Relaxed point defects in Ta3Si (P42/n)

Each is one defect in a periodic cell, named by the atoms that it adds and removes. Nearby atoms may have rearranged, and its site needn't be the most stable one. Unless it was free, the lattice is the bulk crystal's, which may come from another functional.

One interstitial Be atom (BeSi16Ta48), relaxed in r2SCAN with the lattice free:
65
Lattice="-0.0129 -0.0447 -10.3346 -10.1921 0.0429 5.1543 -0.0269 10.2486 -5.1225" pbc="T T T"
Si -0.489 7.986 -12.998
Ta -2.804 9.163 -12.756
Ta -0.414 4.125 -11.554
Be -0.522 6.331 -11.599
Ta -4.051 7.501 -10.457
Ta -1.147 8.118 -10.356
Si -2.183 5.603 -10.24
Si -2.987 9.833 -10.117
Ta -6.797 6.643 -9.202
Ta -8.547 8.712 -9.16
Ta -5.506 9.592 -9.082
Ta -0.662 0.333 -8.966
Ta -4.449 4.747 -8.99
Ta -3.587 1.663 -8.907
Ta -1.558 3.435 -8.899
Ta -7.853 4.013 -7.868
Si -4.655 7.344 -7.906
Si -0.472 7.988 -7.858
Ta -2.347 6.188 -7.657
Si -5.554 2.882 -7.608
Ta -2.792 9.163 -7.58
Ta -8.517 6.836 -6.61
Ta -6.58 8.614 -6.587
Ta -5.728 5.474 -6.526
Ta -9.539 9.931 -6.521
Ta -4.755 0.65 -6.415
Ta -0.375 4.472 -6.381
Ta -1.691 1.496 -6.302
Ta -3.425 3.568 -6.313
Si -7.322 0.434 -5.344
Si -7.974 4.633 -5.323
Ta -4.048 7.499 -5.268
Ta -1.092 7.88 -5.223
Ta -6.168 2.735 -5.059
Ta -9.109 2.301 -5.033
Si -2.257 5.57 -5.016
Si -2.898 9.795 -4.966
Ta -9.859 5.83 -4.022
Ta -6.816 6.668 -4.028
Ta -8.531 8.769 -4.009
Ta -5.496 9.624 -3.927
Ta -0.681 0.353 -3.809
Ta -4.494 4.745 -3.821
Ta -3.605 1.697 -3.715
Ta -1.545 3.405 -3.743
Ta -7.466 1.094 -2.737
Ta -7.866 4.081 -2.701
Si -4.701 7.405 -2.733
Ta -2.472 6.186 -2.491
Si -9.764 2.276 -2.446
Si -5.578 2.903 -2.426
Ta -5.771 5.522 -1.361
Ta -8.7 6.823 -1.433
Ta -6.656 8.584 -1.423
Ta -9.559 9.894 -1.326
Ta -4.73 0.68 -1.227
Ta -1.683 1.491 -1.155
Ta -3.425 3.592 -1.141
Si -7.314 0.501 -0.182
Si -7.996 4.699 -0.135
Ta -9.133 2.38 0.088
Ta -6.173 2.8 0.121
Ta -9.859 5.802 1.314
Ta -7.41 1.09 2.441
Si -9.699 2.19 2.691
